Relaxed structures from a DFT study of a free-standing (010) film of 6 cation layers cut from non-polar orthorhombic (Pbcn) Hf0.5Zr0.5O2; indexed on a 4.9 × 5.7 × 5.2 Å cell, Hf and Zr in alternate planes, with 1 H2O taken up on each face per 26 Å² cell

They can include metastable forms, forms that only their symmetry keeps from distorting, and reference structures, such as a clean host or a free molecule. Many lattices were held, and may come from another functional. Learned potentials proposed many of the starting structures, and made any amorphous part.

A film (4 H, 6 Hf, 26 O and 6 Zr atoms), relaxed in r2SCAN+rVV10:
42
Lattice="4.9491 0 0 0 5.2088 0 0 0 34.1" pbc="T T F"
H 0.801 4.112 6.991
O 0.259 3.527 7.523
H 3.848 2.167 8.046
O 3.642 2.3 8.983
O 1.084 0.37 9.101
Hf 0.065 3.927 9.476
Zr 2.38 1.234 10.249
O 3.55 4.762 10.606
O 1.319 2.979 10.696
O 1.364 0.349 11.928
O 3.594 2.196 11.868
Hf 2.497 3.872 12.319
Zr 4.947 1.306 13.103
O 3.83 4.796 13.536
O 1.143 3 13.558
O 3.839 2.221 14.735
O 1.098 0.389 14.759
Hf 0.002 3.908 15.186
Zr 2.472 1.307 15.955
O 1.346 3.009 16.415
O 3.598 4.809 16.405
O 1.37 0.392 17.604
O 3.585 2.224 17.596
Hf 2.476 3.912 18.042
Zr 0.004 1.312 18.813
O 1.118 3.019 19.26
O 3.824 4.816 19.264
O 1.111 0.399 20.469
O 3.833 2.224 20.462
Hf 4.939 3.919 20.89
Zr 2.488 1.297 21.69
O 1.34 3.004 22.099
O 3.6 4.812 22.12
O 1.352 0.408 23.361
O 3.574 2.217 23.372
Hf 2.409 3.888 23.73
Zr 0.075 1.425 24.565
O 1.203 2.991 24.959
O 3.718 4.851 24.979
H 3.817 4.782 25.938
O 4.914 1.148 26.553
H 0.476 1.741 27.109

A film (4 H, 6 Hf, 26 O and 6 Zr atoms), relaxed in r2SCAN+rVV10:
42
Lattice="4.9491 0 0 0 5.2088 0 0 0 30.8" pbc="T T F"
H 4.709 2.159 6.986
H 2.453 0.249 7.408
O 4.246 1.527 7.537
O 1.752 0.878 7.665
O 3.73 3.964 7.919
Hf 0.114 5.204 8.676
Zr 2.797 2.425 8.873
O 1.377 3.799 9.374
O 3.686 0.764 9.994
O 1.21 1.09 10.287
O 3.581 3.247 10.642
Hf 2.275 4.766 11.19
Zr 4.752 1.856 11.629
O 1.055 3.444 12.106
O 3.68 0.239 12.594
O 1.218 0.667 12.904
O 3.891 2.716 13.374
Hf 0.182 4.297 13.857
Zr 2.651 1.386 14.285
O 1.403 2.971 14.775
O 3.7 4.985 15.245
O 1.214 0.194 15.545
O 3.492 2.237 16.052
Hf 2.264 3.829 16.518
Zr 4.744 0.918 16.944
O 1.046 2.5 17.446
O 3.708 4.515 17.889
O 1.247 4.942 18.2
O 3.892 1.769 18.72
Hf 0.169 3.366 19.172
Zr 2.651 0.454 19.618
O 1.328 1.989 20.16
O 3.699 4.086 20.519
O 1.222 4.447 20.811
O 3.501 1.395 21.454
Hf 2.148 2.84 21.898
Zr 4.852 0.065 22.163
O 1.14 1.379 22.872
O 3.318 4.158 23.159
O 0.879 3.818 23.371
H 2.638 4.547 23.725
H 0.345 3.154 23.814

A film (4 H, 6 Hf, 26 O and 6 Zr atoms), relaxed in r2SCAN+rVV10:
42
Lattice="4.9491 0 0 0 5.2088 0 0 0 33.4" pbc="T T F"
H 0.792 4.163 6.985
O 0.251 3.579 7.519
H 3.845 2.221 8.043
O 3.64 2.352 8.98
O 1.086 0.419 9.092
Hf 0.063 3.979 9.473
Zr 2.377 1.284 10.243
O 3.55 4.814 10.607
O 1.316 3.028 10.688
O 1.357 0.394 11.917
O 3.588 2.244 11.864
Hf 2.492 3.92 12.315
Zr 4.941 1.347 13.094
O 1.137 3.041 13.546
O 3.82 4.841 13.541
O 1.101 0.422 14.739
O 3.841 2.261 14.73
Hf 0.006 3.946 15.182
Zr 2.476 1.332 15.939
O 1.35 3.031 16.395
O 3.61 4.842 16.417
O 1.357 0.4 17.562
O 3.572 2.246 17.59
Hf 2.464 3.932 18.037
Zr 4.944 1.307 18.782
O 1.106 3.01 19.223
O 3.801 4.825 19.291
O 1.139 0.361 20.382
O 3.862 2.209 20.453
Hf 0.019 3.908 20.884
Zr 2.524 1.22 21.626
O 1.358 2.91 22.029
O 3.604 4.729 22.155
O 1.243 0.243 23.141
O 3.498 2.115 23.377
Hf 2.349 3.76 23.708
Zr 0.078 1.154 24.463
O 1.005 2.85 24.829
O 3.416 4.973 25.054
H 2.69 0.064 25.669
O 1.018 0.328 26.074
H 0.685 4.7 26.415

A film (4 H, 6 Hf, 26 O and 6 Zr atoms), relaxed in r2SCAN+rVV10:
42
Lattice="4.9491 0 0 0 5.2088 0 0 0 31" pbc="T T F"
H 2.008 2.147 7.02
O 1.318 1.678 7.492
H 0.154 4.981 7.629
O 3.788 1.107 7.839
O 0.783 4.322 7.995
Hf 4.797 2.542 8.724
Zr 2.308 0.359 8.962
O 3.331 3.817 9.313
O 1.185 1.884 10.093
O 3.671 1.483 10.395
O 1.415 4.649 10.773
Hf 2.621 3.079 11.273
Zr 0.188 0.756 11.734
O 3.921 4.337 12.141
O 1.248 2.381 12.694
O 3.705 1.933 13.01
O 1.011 5.121 13.497
Hf 4.744 3.511 13.949
Zr 2.277 1.23 14.387
O 3.497 4.825 14.842
O 1.224 2.844 15.34
O 3.717 2.408 15.647
O 1.459 0.396 16.181
Hf 2.661 3.987 16.613
Zr 0.186 1.705 17.05
O 3.901 0.098 17.528
O 1.22 3.316 17.978
O 3.677 2.87 18.293
O 0.992 0.879 18.879
Hf 4.749 4.453 19.265
Zr 2.318 2.127 19.727
O 3.538 0.565 20.244
O 1.28 3.762 20.595
O 3.768 3.361 20.896
O 1.614 1.387 21.704
Hf 2.633 4.847 22.018
Zr 0.143 2.669 22.293
O 4.111 0.858 23.005
O 1.133 4.118 23.158
H 4.746 0.209 23.379
O 3.571 3.537 23.489
H 2.879 3.092 23.98
